Relaxed crystal structures

CdZnS2 (P-4m2), relaxed in r2SCAN+rVV10:
{"group": "P-4m2", "cell": {"a": 3.937, "c": 5.681}, "sites": [["Cd", "1a", 0, 0, 0], ["Zn", "1c", 0.5, 0.5, 0.5], ["S", "2g", 0, 0.5, 0.2758]]}

Zn2SeS (P-4m2), relaxed in r2SCAN+rVV10:
{"group": "P-4m2", "cell": {"a": 3.894, "c": 5.503}, "sites": [["Zn", "2g", 0, 0.5, 0.2631], ["Se", "1a", 0, 0, 0], ["S", "1c", 0.5, 0.5, 0.5]]}

ZnSe (F-43m), relaxed in r2SCAN+rVV10:
{"group": "F-43m", "cell": {"a": 5.646}, "sites": [["Zn", "4a", 0, 0, 0], ["Se", "4c", 0.25, 0.25, 0.25]]}
